Relaxed structures: R-3m SrCN2(01-12) on Pnnm FeP2(010)

3 cells of SrCN2(01-12) on 5 of FeP2(010), with [01-1-1] along [101]; the film is strained by +4.9% and −3.1% in the plane and −0.7% along its normal. The learned potential PET-MAD placed the film on the substrate, for up to three pairs of terminations. DFT then relaxed up to 6 Å on each side of the interface, with the rest of the substrate held and the rest of the film rigid, and the same atoms of each slab alone.

The strained slab of R-3m SrCN2(01-12) alone (18 C, 36 N and 18 Sr atoms), relaxed in r2SCAN+rVV10:
72
Lattice="2.7108 4.9182 0 -10.843 4.9182 0 0 0 30.24" pbc="T T F"
N -1.506 1.505 7.244
N -5.12 3.144 7.244
N -8.734 4.784 7.244
C -0.817 2.48 7.508
C -4.432 4.119 7.508
C -8.046 5.759 7.508
Sr -1.245 5.809 7.543
Sr -4.86 7.449 7.543
Sr -8.474 9.088 7.543
N -0.122 3.465 7.796
N -3.736 5.104 7.796
N -7.351 6.744 7.796
N -1.258 5.761 10.108
N -4.873 7.4 10.108
N -8.487 9.04 10.108
C -3.296 1.783 10.529
C -6.91 3.423 10.529
Sr -0.139 3.413 10.465
C -10.525 5.062 10.529
Sr -3.754 5.052 10.465
Sr -7.368 6.691 10.465
N -2.625 2.727 10.943
N -6.239 4.366 10.943
N -9.853 6.005 10.943
N -0.013 3.543 13.081
N -3.627 5.182 13.081
N -7.242 6.822 13.081
Sr -2.586 2.871 13.57
Sr -6.2 4.51 13.57
C 0.576 4.509 13.57
Sr -9.815 6.15 13.57
C -3.038 6.149 13.57
C -6.652 7.788 13.57
N 1.165 5.476 14.059
N -2.449 7.116 14.059
N -6.063 8.755 14.059
N -2.512 3.108 16.177
N -6.126 4.747 16.177
N -9.741 6.387 16.177
Sr -1.47 0.796 16.666
Sr -5.085 2.436 16.666
Sr -8.699 4.075 16.666
C -1.922 4.074 16.666
C -5.537 5.714 16.666
C -9.151 7.353 16.666
N -1.333 5.042 17.155
N -4.948 6.681 17.155
N -8.562 8.32 17.155
N -1.442 0.932 19.304
N -5.056 2.571 19.304
N -8.67 4.21 19.304
C -0.771 1.87 19.726
C -4.386 3.509 19.726
C -8 5.149 19.726
Sr -1.218 5.155 19.783
Sr -4.833 6.794 19.783
Sr -8.447 8.434 19.783
N -0.097 2.807 20.144
N -3.711 4.447 20.144
N -7.326 6.086 20.144
N -1.211 5.13 22.456
N -4.825 6.77 22.456
N -8.439 8.409 22.456
Sr -0.092 2.784 22.713
Sr -3.706 4.423 22.713
Sr -7.32 6.062 22.713
C -0.518 6.112 22.764
C -4.133 7.751 22.764
C -7.747 9.391 22.764
N -2.544 2.166 23.031
N -6.158 3.806 23.031
N -9.773 5.445 23.031
